Relaxed structures: I4/mcm Cr5B3(101) on P-4m2 AlGaAs2(112) [zincblende (110)]

3 cells of Cr5B3(101) on 2 of AlGaAs2(112), with [1-3-1] along [20-1]; the film is strained by +0.7% and −1.2% in the plane and +0.2% along its normal. The learned potential PET-MAD placed the film on the substrate, for up to three pairs of terminations. DFT then relaxed up to 6 Å on each side of the interface, with the rest of the substrate held and the rest of the film rigid, and the same atoms of each slab alone.

The interface (22 Al, 44 As, 45 B, 75 Cr and 22 Ga atoms), relaxed in r2SCAN+rVV10:
208
Lattice="5.6511 8.0066 0 -5.6511 8.0066 0 0 0 46.08" pbc="T T F"
As -1.579 5.956 6.627
As 4.072 5.956 6.627
As -1.607 9.968 6.618
As 4.044 9.968 6.618
Ga -0.419 3.949 7.303
Al -0.419 7.971 7.292
Al 5.232 7.971 7.292
Ga -0.419 11.956 7.303
Al -2.811 5.964 8.751
Al 2.84 5.964 8.751
Ga -2.812 9.955 8.776
Ga 2.84 9.955 8.776
As 1.424 3.96 8.876
As -4.234 7.957 8.862
As 1.417 7.957 8.862
As 1.424 11.967 8.876
As -1.446 5.951 10.824
As -1.431 9.97 10.844
As 4.22 9.97 10.844
As -1.446 13.958 10.824
Al -0.01 3.962 10.872
Ga -0.021 7.954 10.87
Al -0.01 11.969 10.872
Ga -0.021 15.961 10.87
As 1.413 3.95 12.85
Ga -2.825 5.953 12.852
Ga 2.825 5.953 12.852
As -4.238 7.957 12.854
As 1.413 7.957 12.854
Al -2.825 9.957 12.852
Al 2.826 9.957 12.852
As 1.413 11.956 12.85
Ga 0 3.959 14.854
As -1.413 5.963 14.856
Al 0 7.962 14.854
As -1.413 9.962 14.852
As 4.238 9.962 14.852
Ga 0 11.966 14.854
As -1.413 13.969 14.856
Al 0 15.969 14.854
As 1.413 3.969 16.858
Al -2.825 5.968 16.856
Al 2.825 5.968 16.856
As -4.238 7.968 16.854
As 1.413 7.968 16.854
Ga -2.825 9.971 16.856
Ga 2.825 9.971 16.856
As 1.413 11.975 16.858
Al 0 3.974 18.857
As -1.413 5.973 18.855
Ga 0 7.977 18.857
As -1.413 9.981 18.859
As 4.238 9.981 18.859
Al 0 11.98 18.857
As -1.413 13.98 18.855
Ga 0 15.984 18.857
As 1.413 3.979 20.857
Ga -2.825 5.983 20.859
Ga 2.825 5.983 20.859
As -4.238 7.987 20.861
As 1.413 7.987 20.861
Al -2.825 9.986 20.859
Al 2.825 9.986 20.859
As 1.413 11.986 20.857
As -1.313 1.992 22.799
Al -0.051 8.009 22.82
Ga 0.003 11.978 22.831
Al -0.034 15.946 22.799
Ga 0.05 4.043 22.891
As -1.427 5.997 22.879
As -1.45 13.953 22.909
As -1.475 10.028 22.956
As 1.466 7.925 24.706
As -4.236 8.012 24.725
As 1.577 11.917 24.724
Ga 2.927 9.88 24.753
Al -2.822 6.025 24.906
Ga -3.059 10.131 24.924
Al 2.834 5.849 24.98
As 1.127 4.076 25.082
Al 0.172 11.462 26.609
Ga 0.291 8.62 26.705
Ga -5.498 7.956 26.779
As -1.016 13.777 26.829
As 3.791 9.422 27.119
As -1.83 10.084 27.082
As -1.76 6.375 27.198
Al -0.098 4.513 27.549
B 1.639 5.737 28.158
B -4.106 8.498 28.188
B 1.52 11.167 28.218
Cr -3.909 6.457 28.644
Cr 0.168 2.018 28.662
Cr 1.844 3.72 28.732
Cr 0.205 7.23 28.724
Cr 1.789 9.092 28.66
Cr -2.06 8.225 28.837
Cr 0.184 12.719 28.78
Cr 3.571 5.492 28.988
B 2.243 7.056 29.049
Cr 3.55 10.895 28.981
B 2.206 12.431 29.128
B -3.477 9.71 29.18
Cr -1.698 5.521 29.545
Cr -1.657 10.826 29.526
Cr 3.979 8.189 29.565
B -0.292 3.775 29.847
B -0.276 9.073 29.848
B -0.323 14.469 29.922
Cr 1.069 5.481 30.217
Cr -4.591 8.162 30.224
Cr 1.06 10.833 30.231
B 2.874 4.331 30.528
B -2.793 7.034 30.474
B 2.856 9.693 30.498
Cr 1.457 2.824 30.947
Cr 1.46 8.164 30.928
Cr 1.46 13.514 30.934
Cr -2.467 9.079 31.049
Cr -2.497 3.761 31.081
Cr 3.167 6.418 31.059
Cr -0.737 1.999 31.174
Cr -0.74 7.327 31.178
Cr -0.742 12.662 31.197
B -2.164 5.796 31.61
B 3.488 8.46 31.611
B -2.15 11.108 31.615
Cr -0.357 4.666 31.922
Cr -0.346 9.989 31.924
Cr -0.36 15.346 31.936
B 1.006 6.417 32.251
B -4.656 9.083 32.268
B 1.007 11.758 32.258
Cr 2.364 4.652 32.58
Cr -3.285 7.331 32.563
Cr 2.366 9.995 32.571
B -1.473 3.117 32.876
B -1.475 8.451 32.871
B -1.48 13.795 32.877
Cr -2.888 4.661 33.319
Cr 2.759 7.331 33.32
Cr -2.887 9.992 33.31
Cr -1.169 6.418 33.439
Cr 4.482 9.087 33.439
Cr -1.169 11.756 33.439
Cr 0.551 2.835 33.559
Cr 0.551 8.173 33.559
Cr 0.551 13.51 33.559
B -0.859 4.38 34
B 4.792 7.049 34
B -0.859 9.718 34
Cr 0.961 5.504 34.304
Cr -4.69 8.173 34.304
Cr 0.961 10.842 34.304
B 2.299 3.744 34.629
B -3.352 6.412 34.629
B 2.299 9.081 34.629
Cr 3.639 5.509 34.937
Cr -2.012 8.178 34.937
Cr 3.639 10.847 34.937
B -0.175 1.712 35.233
B -0.174 7.05 35.233
B -0.175 12.388 35.233
Cr -1.595 5.511 35.678
Cr 4.056 8.18 35.678
Cr -1.595 10.849 35.678
Cr 0.133 3.758 35.792
Cr 0.132 9.096 35.792
Cr 0.132 14.434 35.792
Cr 1.841 7.327 35.944
Cr -3.811 9.996 35.944
Cr 1.841 12.665 35.944
B 0.437 5.797 36.381
B -5.214 8.466 36.381
B 0.437 11.135 36.381
Cr 2.236 4.66 36.663
Cr -3.415 7.329 36.663
Cr 2.236 9.998 36.663
B -2.098 3.777 36.994
B 3.553 6.445 36.994
B -2.098 9.114 36.994
Cr -0.774 2.033 37.232
Cr -0.774 7.37 37.232
Cr -0.774 12.708 37.232
B 1.129 3.106 37.609
B 1.129 8.443 37.609
B 1.129 13.781 37.609
Cr -0.314 4.635 38.035
Cr -0.314 9.973 38.035
Cr -0.314 15.311 38.035
Cr -2.495 5.536 38.272
Cr 1.345 6.42 38.317
Cr 3.156 8.205 38.272
Cr -4.307 9.088 38.317
Cr -2.495 10.874 38.272
Cr 1.345 11.757 38.317
B 1.72 4.351 38.765
B -3.931 7.02 38.765
B 1.72 9.689 38.765
Cr 3.586 5.387 38.892
Cr -2.066 8.056 38.892
Cr 3.586 10.725 38.892
B -0.722 1.079 39.158
B -0.722 6.416 39.158
B -0.722 11.754 39.158
Cr 0.422 2.769 39.495
Cr 0.422 8.107 39.495
Cr 0.422 13.444 39.495

The strained slab of I4/mcm Cr5B3(101) alone (45 B and 75 Cr atoms), relaxed in r2SCAN+rVV10:
120
Lattice="5.6511 8.0066 0 -5.6511 8.0066 0 0 0 25.6" pbc="T T F"
B 1.666 5.891 7.105
B -3.985 8.56 7.105
B 1.666 11.229 7.105
Cr 1.593 3.885 7.696
Cr -4.058 6.554 7.696
Cr 1.592 9.223 7.696
Cr 0.107 1.814 7.794
Cr 0.107 7.152 7.794
Cr 0.107 12.49 7.794
Cr 3.564 5.529 7.92
B 2.287 7.21 7.923
Cr -2.087 8.198 7.92
B -3.364 9.879 7.923
Cr 3.564 10.866 7.92
B 2.287 12.547 7.923
Cr -1.582 5.532 8.531
Cr 4.069 8.2 8.531
Cr -1.582 10.869 8.531
B -0.315 3.754 8.842
B -0.315 9.091 8.843
B -0.315 14.429 8.842
Cr 1.053 5.516 9.161
Cr -4.598 8.185 9.161
Cr 1.053 10.854 9.161
B 2.867 4.34 9.428
B -2.784 7.009 9.428
B 2.867 9.677 9.428
Cr 1.454 2.836 9.885
Cr 1.454 8.174 9.885
Cr 1.454 13.512 9.885
Cr -2.495 3.747 9.997
Cr 3.156 6.415 9.997
Cr -2.495 9.084 9.997
Cr -0.733 1.996 10.166
Cr -0.733 7.333 10.166
Cr -0.733 12.671 10.166
B -2.161 5.784 10.557
B 3.49 8.453 10.557
B -2.161 11.122 10.557
Cr -0.346 4.668 10.895
Cr -0.346 10.005 10.895
Cr -0.346 15.343 10.895
B 1.004 6.425 11.22
B -4.647 9.094 11.22
B 1.004 11.763 11.22
Cr 2.368 4.664 11.516
Cr -3.283 7.332 11.516
Cr 2.368 10.001 11.516
B -1.49 3.135 11.829
B -1.49 8.473 11.829
B -1.49 13.81 11.829
Cr -2.9 4.672 12.274
Cr 2.751 7.341 12.274
Cr -2.9 10.01 12.274
Cr -1.179 6.429 12.395
Cr 4.472 9.098 12.395
Cr -1.179 11.766 12.395
Cr 0.541 2.845 12.515
Cr 0.541 8.183 12.515
Cr 0.541 13.521 12.515
B -0.869 4.39 12.956
B 4.782 7.059 12.956
B -0.869 9.728 12.956
Cr 0.952 5.514 13.261
Cr -4.699 8.183 13.261
Cr 0.952 10.852 13.261
B 2.289 3.754 13.585
B -3.362 6.423 13.585
B 2.289 9.091 13.585
Cr 3.629 5.519 13.893
Cr -2.022 8.188 13.893
Cr 3.629 10.857 13.893
B -0.184 1.722 14.189
B -0.184 7.06 14.189
B -0.184 12.398 14.189
Cr -1.604 5.522 14.635
Cr 4.047 8.19 14.635
Cr -1.604 10.859 14.635
Cr 0.123 3.769 14.748
Cr 0.123 9.106 14.748
Cr 0.123 14.444 14.748
Cr 1.831 7.337 14.9
Cr -3.82 10.006 14.9
Cr 1.831 12.675 14.9
B 0.428 5.808 15.338
B -5.223 8.476 15.338
B 0.428 11.145 15.338
Cr 2.226 4.671 15.619
Cr -3.425 7.34 15.619
Cr 2.226 10.008 15.619
B -2.108 3.787 15.95
B 3.543 6.456 15.95
B -2.108 9.124 15.95
Cr -0.784 2.043 16.188
Cr -0.783 7.38 16.188
Cr -0.783 12.718 16.188
B 1.12 3.116 16.565
B 1.12 8.453 16.565
B 1.12 13.791 16.565
Cr -0.324 4.645 16.991
Cr -0.324 9.983 16.991
Cr -0.324 15.321 16.991
Cr -2.505 5.546 17.228
Cr 3.147 8.215 17.228
Cr -2.505 10.884 17.228
Cr 1.335 6.43 17.273
Cr -4.316 9.098 17.273
Cr 1.335 11.767 17.273
B 1.71 4.362 17.721
B -3.941 7.03 17.721
B 1.71 9.699 17.721
Cr 3.576 5.397 17.848
Cr -2.075 8.066 17.848
Cr 3.576 10.735 17.848
B -0.732 1.089 18.114
B -0.732 6.426 18.114
B -0.732 11.764 18.114
Cr 0.413 2.779 18.451
Cr 0.413 8.117 18.451
Cr 0.413 13.454 18.451

The interface (22 Al, 44 As, 45 B, 75 Cr and 22 Ga atoms), relaxed in r2SCAN+rVV10:
208
Lattice="5.6511 8.0066 0 -5.6511 8.0066 0 0 0 46.08" pbc="T T F"
As -1.579 5.956 6.748
As 4.072 5.956 6.748
As -1.607 9.968 6.739
As 4.044 9.968 6.739
Ga -0.419 3.949 7.424
Al -0.419 7.971 7.413
Al 5.232 7.971 7.413
Ga -0.419 11.956 7.424
Al -2.811 5.964 8.872
Al 2.84 5.964 8.872
Ga -2.812 9.955 8.897
Ga 2.84 9.955 8.897
As 1.424 3.96 8.997
As -4.234 7.957 8.983
As 1.417 7.957 8.983
As 1.424 11.967 8.997
As -1.446 5.951 10.945
As -1.446 13.958 10.945
Al -0.01 3.962 10.993
Ga -0.021 7.954 10.991
As -1.431 9.97 10.964
As 4.22 9.97 10.964
Al -0.01 11.969 10.993
Ga -0.021 15.961 10.991
As 1.413 3.95 12.971
Ga -2.825 5.953 12.973
Ga 2.825 5.953 12.973
As -4.238 7.957 12.975
As 1.413 7.957 12.975
Al -2.825 9.957 12.973
Al 2.826 9.957 12.973
As 1.413 11.956 12.971
Ga 0 3.959 14.975
As -1.413 5.963 14.977
Al 0 7.962 14.975
As -1.413 9.962 14.973
As 4.238 9.962 14.973
Ga 0 11.966 14.975
As -1.413 13.969 14.977
Al 0 15.969 14.975
As 1.413 3.969 16.979
Al -2.825 5.968 16.977
Al 2.825 5.968 16.977
As -4.238 7.968 16.974
As 1.413 7.968 16.974
Ga -2.825 9.971 16.977
Ga 2.825 9.971 16.977
As 1.413 11.975 16.979
Al 0 3.974 18.978
As -1.413 5.973 18.976
Ga 0 7.977 18.978
As -1.413 9.981 18.98
As 4.238 9.981 18.98
Al 0 11.98 18.978
As -1.413 13.98 18.976
Ga 0 15.984 18.978
As 1.413 3.979 20.978
Ga -2.825 5.983 20.98
Ga 2.825 5.983 20.98
As -4.238 7.987 20.982
As 1.413 7.987 20.982
Al -2.825 9.986 20.98
Al 2.825 9.986 20.98
As 1.413 11.986 20.978
As -1.333 1.908 22.913
Ga -0.054 12.076 22.92
Ga -0.002 3.96 22.978
As -1.373 5.996 22.963
Al -5.577 7.922 23.023
Al -0.019 8.009 22.953
As -1.396 10.038 22.99
As 4.132 6.024 23.054
Ga 2.748 9.872 24.737
As 1.642 12.034 24.676
As -4.106 8.005 25.033
As 1.216 8.005 25.041
Ga -2.835 10.099 24.962
As 1.219 3.917 25.096
Al 2.617 5.943 25.076
Al -2.607 6.024 25.074
As -1.159 13.885 26.647
Al 0.507 12.041 26.726
Ga -5.617 8.006 27.021
As 3.75 9.708 26.965
Ga 0.054 8.651 27.219
Al 0.085 3.561 27.333
As -1.403 5.626 27.322
As -1.487 10.722 27.271
Cr -2.619 8.874 28.323
Cr 2.985 11.658 28.301
Cr 2.963 6.341 28.35
B 1.229 2.049 28.503
B 1.217 7.432 28.522
B 1.225 12.8 28.548
Cr 0.911 5.426 28.97
Cr 2.561 8.97 28.964
Cr 0.858 10.741 28.955
Cr -3.098 11.622 28.973
Cr -3.051 6.245 29.076
Cr -0.78 1.766 29.202
Cr -0.832 7.187 29.182
Cr -4.593 8.065 29.157
Cr -0.863 12.546 29.157
B 0.549 3.382 29.505
B 0.556 8.735 29.546
B 0.533 14.078 29.476
Cr -1.292 4.466 29.881
Cr 4.352 7.166 29.889
Cr -1.293 9.814 29.889
B 3.02 5.396 30.248
B 3.03 10.718 30.22
B -2.6 8.048 30.292
Cr 1.648 7.18 30.58
Cr -3.967 9.863 30.573
Cr 1.648 12.494 30.576
B -0.124 6.02 30.827
B -0.134 11.362 30.812
B -0.112 0.678 30.858
Cr 1.268 4.499 31.261
Cr -4.38 7.147 31.328
Cr 1.269 9.848 31.27
Cr -0.43 2.731 31.386
Cr -0.433 8.073 31.411
Cr -0.448 13.402 31.377
Cr -2.146 6.302 31.537
Cr 3.494 8.979 31.507
Cr -2.157 11.653 31.518
B -0.743 4.766 31.954
B 4.9 7.433 31.961
B -0.746 10.113 31.953
Cr -2.559 3.639 32.265
Cr 3.086 6.315 32.283
Cr -2.559 8.984 32.292
B 1.743 2.743 32.597
B 1.739 8.079 32.591
B 1.746 13.4 32.602
Cr 0.381 0.98 32.911
Cr 0.382 6.313 32.913
Cr 0.38 11.656 32.904
B -1.431 2.102 33.208
B -1.428 7.438 33.221
B -1.43 12.777 33.21
Cr -0.016 3.643 33.661
Cr -0.016 8.981 33.661
Cr -0.016 14.319 33.661
Cr -1.735 5.4 33.779
Cr 3.916 8.069 33.779
Cr -1.735 10.738 33.779
Cr 2.196 4.485 33.898
Cr -3.455 7.154 33.898
Cr 2.196 9.823 33.898
B -2.046 3.362 34.339
B 3.605 6.03 34.339
B -2.046 8.699 34.339
Cr 1.79 7.158 34.635
Cr -3.861 9.827 34.635
Cr 1.79 12.496 34.635
B 0.449 5.397 34.963
B -5.202 8.066 34.963
B 0.449 10.735 34.963
Cr -0.893 1.824 35.284
Cr -0.893 7.162 35.284
Cr -0.893 12.499 35.284
B -2.726 6.034 35.577
B 2.925 8.703 35.577
B -2.726 11.372 35.577
Cr -1.304 4.493 36.012
Cr 4.347 7.162 36.012
Cr -1.304 9.831 36.012
Cr 2.602 5.399 36.143
Cr -3.05 8.068 36.143
Cr 2.602 10.737 36.143
Cr 0.917 3.662 36.289
Cr 0.917 9 36.289
Cr 0.917 14.338 36.289
B -3.349 4.785 36.696
B 2.303 7.454 36.696
B -3.349 10.123 36.696
Cr 0.516 0.976 36.982
Cr 0.516 6.314 36.982
Cr 0.516 11.652 36.982
B -0.805 2.747 37.342
B -0.805 8.085 37.342
B -0.805 13.423 37.342
Cr -2.153 6.339 37.611
Cr 3.498 9.008 37.611
Cr -2.153 11.677 37.611
B 1.672 4.739 38.107
B -3.979 7.408 38.107
B 1.672 10.077 38.107
Cr 3.041 6.347 38.294
Cr -2.61 9.016 38.294
Cr 3.041 11.685 38.294
Cr -0.374 4.517 38.545
Cr -0.374 9.855 38.545
Cr -0.374 15.192 38.545
Cr 1.351 2.674 38.59
Cr 1.351 8.012 38.59
Cr 1.351 13.35 38.59
B 1.013 6.008 39.058
B -4.638 8.677 39.058
B 1.013 11.346 39.058
Cr -0.818 1.649 39.235
Cr -0.818 6.987 39.235
Cr -0.818 12.325 39.235
B -2.099 5.299 39.404
B 3.552 7.968 39.404
B -2.099 10.637 39.404

The strained slab of I4/mcm Cr5B3(101) alone (45 B and 75 Cr atoms), relaxed in r2SCAN+rVV10:
120
Lattice="5.6511 8.0066 0 -5.6511 8.0066 0 0 0 25.6" pbc="T T F"
B 1.199 2.126 7.327
Cr 2.998 6.354 7.267
B 1.199 7.464 7.327
Cr -2.653 9.023 7.267
Cr 2.998 11.692 7.267
B 1.199 12.802 7.327
Cr 1.027 5.452 7.974
Cr -3.025 6.261 7.987
Cr -4.624 8.121 7.974
Cr 2.626 8.93 7.987
Cr 1.027 10.789 7.974
Cr -3.025 11.598 7.987
Cr -0.849 1.783 8.168
B 0.471 3.434 8.153
Cr -0.849 7.121 8.168
B 0.471 8.772 8.153
Cr -0.849 12.458 8.168
B 0.471 14.109 8.153
Cr -1.322 4.495 8.79
Cr 4.329 7.164 8.79
Cr -1.322 9.833 8.79
B 3.041 5.402 9.173
B -2.61 8.071 9.173
B 3.041 10.74 9.173
Cr 1.68 7.187 9.464
Cr -3.972 9.856 9.464
Cr 1.679 12.525 9.464
B -0.106 0.677 9.737
B -0.106 6.015 9.737
B -0.106 11.353 9.737
Cr 1.281 4.478 10.164
Cr -4.37 7.147 10.164
Cr 1.281 9.816 10.164
Cr -0.389 2.741 10.279
Cr -0.389 8.079 10.279
Cr -0.389 13.417 10.279
Cr -2.141 6.326 10.445
Cr 3.51 8.995 10.445
Cr -2.141 11.664 10.445
B -0.729 4.774 10.852
B 4.922 7.443 10.852
B -0.729 10.112 10.852
Cr -2.548 3.66 11.187
Cr 3.103 6.329 11.187
Cr -2.548 8.998 11.187
B 1.759 2.741 11.496
B 1.759 8.079 11.496
B 1.759 13.417 11.496
Cr 0.403 0.99 11.803
Cr 0.403 6.328 11.803
Cr 0.403 11.665 11.803
B -1.404 2.118 12.113
B -1.404 7.456 12.113
B -1.404 12.794 12.113
Cr 0.005 3.655 12.562
Cr 0.005 8.993 12.562
Cr 0.005 14.331 12.562
Cr -1.714 5.412 12.68
Cr 3.937 8.081 12.68
Cr -1.714 10.749 12.68
Cr 2.217 4.497 12.8
Cr -3.434 7.166 12.8
Cr 2.217 9.835 12.8
B -2.025 3.373 13.241
B 3.627 6.042 13.241
B -2.025 8.711 13.241
Cr 1.811 7.17 13.537
Cr -3.84 9.838 13.537
Cr 1.811 12.507 13.537
B 0.47 5.409 13.864
B -5.181 8.078 13.864
B 0.47 10.746 13.864
Cr -0.872 1.836 14.186
Cr -0.872 7.173 14.186
Cr -0.872 12.511 14.186
B -2.705 6.046 14.478
B 2.946 8.715 14.478
B -2.705 11.383 14.478
Cr -1.283 4.505 14.914
Cr 4.368 7.173 14.914
Cr -1.283 9.842 14.914
Cr 2.623 5.411 15.044
Cr -3.028 8.08 15.044
Cr 2.623 10.748 15.044
Cr 0.938 3.674 15.191
Cr 0.938 9.012 15.191
Cr 0.938 14.349 15.191
B -3.328 4.797 15.598
B 2.324 7.466 15.598
B -3.328 10.135 15.598
Cr 0.537 0.988 15.884
Cr 0.537 6.325 15.884
Cr 0.537 11.663 15.884
B -0.784 2.759 16.243
B -0.784 8.097 16.243
B -0.784 13.434 16.243
Cr -2.132 6.351 16.513
Cr 3.519 9.019 16.513
Cr -2.132 11.688 16.513
B 1.694 4.751 17.009
B -3.958 7.42 17.009
B 1.693 10.089 17.009
Cr -2.589 3.69 17.196
Cr 3.062 6.359 17.196
Cr -2.589 9.027 17.196
Cr -0.353 4.529 17.447
Cr -0.353 9.866 17.447
Cr -0.353 15.204 17.447
Cr 1.372 2.686 17.491
Cr 1.372 8.024 17.491
Cr 1.372 13.361 17.491
B 1.034 6.02 17.96
B -4.617 8.688 17.96
B 1.034 11.357 17.96
Cr -0.796 1.661 18.136
Cr -0.796 6.999 18.136
Cr -0.797 12.336 18.136
B -2.078 5.311 18.306
B 3.573 7.98 18.306
B -2.078 10.649 18.306

The interface (22 Al, 44 As, 45 B, 75 Cr and 22 Ga atoms), relaxed in r2SCAN+rVV10:
208
Lattice="5.6511 8.0066 0 -5.6511 8.0066 0 0 0 46.08" pbc="T T F"
As -1.579 5.956 6.701
As 4.072 5.956 6.701
As -1.607 9.968 6.692
As 4.044 9.968 6.692
Ga -0.419 3.949 7.377
Al -0.419 7.971 7.366
Al 5.232 7.971 7.366
Ga -0.419 11.956 7.377
Al -2.811 5.964 8.825
Al 2.84 5.964 8.825
As 1.424 3.96 8.95
As -4.234 7.957 8.936
As 1.417 7.957 8.936
Ga -2.812 9.955 8.85
Ga 2.84 9.955 8.85
As 1.424 11.967 8.95
Al -0.01 3.962 10.946
As -1.446 5.951 10.898
Ga -0.021 7.954 10.944
As -1.431 9.97 10.918
As 4.22 9.97 10.918
Al -0.01 11.969 10.946
As -1.446 13.958 10.898
Ga -0.021 15.961 10.944
As 1.413 3.95 12.924
Ga -2.825 5.953 12.926
Ga 2.825 5.953 12.926
As -4.238 7.957 12.928
As 1.413 7.957 12.928
Al -2.825 9.957 12.926
Al 2.826 9.957 12.926
As 1.413 11.956 12.924
Ga 0 3.959 14.928
As -1.413 5.963 14.93
Al 0 7.962 14.928
As -1.413 9.962 14.926
As 4.238 9.962 14.926
Ga 0 11.966 14.928
As -1.413 13.969 14.93
Al 0 15.969 14.928
As 1.413 3.969 16.931
Al -2.825 5.968 16.929
Al 2.825 5.968 16.929
As -4.238 7.968 16.927
As 1.413 7.968 16.927
Ga -2.825 9.971 16.929
Ga 2.825 9.971 16.929
As 1.413 11.975 16.931
Al 0 3.974 18.931
As -1.413 5.973 18.929
Ga 0 7.977 18.931
As -1.413 9.981 18.933
As 4.238 9.981 18.933
Al 0 11.98 18.931
As -1.413 13.98 18.929
Ga 0 15.984 18.931
As 1.413 3.979 20.93
Ga -2.825 5.983 20.933
Ga 2.825 5.983 20.933
As -4.238 7.987 20.935
As 1.413 7.987 20.935
Al -2.825 9.986 20.933
Al 2.825 9.986 20.933
As 1.413 11.986 20.93
As -1.382 1.985 22.897
As -1.377 5.991 22.927
Al 5.57 7.94 22.868
Al 0.011 7.989 22.934
As -1.395 10.006 22.9
Ga 0.033 11.992 22.937
Ga 0.032 3.99 22.977
As -1.451 13.928 22.958
As -4.271 8.048 24.776
Ga -2.967 10.097 24.777
Al -2.828 6.095 24.873
As 1.521 7.875 24.871
Ga 2.849 9.931 24.86
As 1.539 12.005 24.904
Al 2.84 5.808 25.011
As 1.209 3.982 25.135
As -1.268 10.035 26.526
Ga 0.307 8.198 26.935
As -1.187 13.861 26.861
Ga -5.094 7.671 27.016
Al 0.36 11.935 27.029
As -1.954 6.952 27.098
As 3.853 10.043 27.157
Al 0.169 3.91 27.547
B -1.1 5.508 28.311
B 4.498 8.407 28.324
B -1.248 10.938 28.358
Cr -2.634 3.909 28.514
Cr -2.639 9.19 28.467
Cr 3.021 6.657 28.591
B 1.245 2.353 28.736
B 1.213 7.737 28.734
B 1.243 13.019 28.773
Cr 2.602 3.853 29.25
Cr -3.049 6.5 29.206
Cr 2.632 9.225 29.22
Cr 0.952 5.675 29.295
Cr -4.752 8.363 29.298
Cr 0.881 11.006 29.285
Cr -0.829 12.767 29.409
Cr -0.764 2.107 29.546
Cr -0.771 7.374 29.458
B 0.6 3.647 29.817
B 0.587 8.989 29.787
B 0.576 14.315 29.75
Cr -1.242 4.714 30.21
Cr 4.405 7.41 30.177
Cr -1.236 10.047 30.202
B 3.054 5.656 30.493
B -2.594 8.293 30.472
B 3.038 10.988 30.495
Cr 1.688 7.439 30.825
Cr -3.921 10.09 30.804
Cr 1.686 12.755 30.832
B -0.073 0.944 31.14
B -0.088 6.277 31.119
B -0.103 11.618 31.109
Cr 1.313 4.753 31.547
Cr -4.35 7.4 31.537
Cr 1.301 10.089 31.55
Cr -0.367 2.988 31.705
Cr -0.408 8.32 31.662
Cr -0.402 13.663 31.667
Cr -2.123 6.565 31.791
Cr 3.526 9.248 31.788
Cr -2.116 11.914 31.792
B 4.936 7.694 32.245
B -0.711 5.029 32.254
B -0.717 10.364 32.251
Cr -2.53 3.889 32.543
Cr 3.118 6.569 32.545
Cr -2.532 9.227 32.545
B 1.78 2.992 32.86
B -3.877 5.658 32.868
B 1.775 8.333 32.861
Cr 0.424 1.23 33.191
Cr 0.422 6.575 33.19
Cr 0.419 11.904 33.183
B -1.398 2.353 33.494
B -1.398 7.69 33.494
B -1.398 13.028 33.494
Cr 0.015 3.897 33.934
Cr 0.015 9.234 33.934
Cr 0.015 14.572 33.934
Cr -1.706 5.654 34.054
Cr 3.945 8.322 34.054
Cr -1.706 10.991 34.054
Cr 2.227 4.74 34.172
Cr -3.424 7.409 34.172
Cr 2.227 10.078 34.172
B -2.013 3.616 34.615
B 3.639 6.285 34.615
B -2.013 8.954 34.615
Cr 1.826 7.412 34.913
Cr -3.825 10.081 34.913
Cr 1.826 12.75 34.913
B 0.487 5.652 35.232
B -5.164 8.321 35.232
B 0.487 10.99 35.232
Cr -0.865 2.072 35.553
Cr -0.865 7.41 35.553
Cr -0.865 12.748 35.553
B -2.688 6.294 35.869
B 2.963 8.963 35.869
B -2.688 11.632 35.869
Cr -1.267 4.75 36.277
Cr 4.384 7.419 36.277
Cr -1.267 10.088 36.277
Cr 2.651 5.655 36.451
Cr -3.001 8.324 36.451
Cr 2.651 10.993 36.451
Cr 0.958 3.924 36.561
Cr 0.958 9.262 36.561
Cr 0.958 14.6 36.561
B -3.3 5.043 36.974
B 2.351 7.711 36.974
B -3.3 10.38 36.974
Cr 0.547 1.223 37.247
Cr 0.547 6.561 37.247
Cr 0.547 11.898 37.247
B -0.813 3.011 37.556
B -0.813 8.349 37.556
B -0.813 13.687 37.556
Cr -2.092 6.558 37.929
Cr 3.559 9.227 37.929
Cr -2.092 11.896 37.929
B 1.723 4.986 38.45
B -3.928 7.655 38.45
B 1.723 10.324 38.45
Cr -2.569 3.927 38.559
Cr 3.082 6.596 38.559
Cr -2.569 9.265 38.559
Cr 1.199 2.939 38.736
Cr -0.39 4.842 38.733
Cr 5.261 7.511 38.733
Cr 1.199 8.277 38.736
Cr -0.39 10.179 38.733
Cr 1.199 13.614 38.736
B 1.055 6.285 39.35
B -4.596 8.954 39.35
B 1.055 11.622 39.35
Cr -0.746 2.037 39.44
Cr -0.746 7.375 39.44
Cr -0.746 12.712 39.44
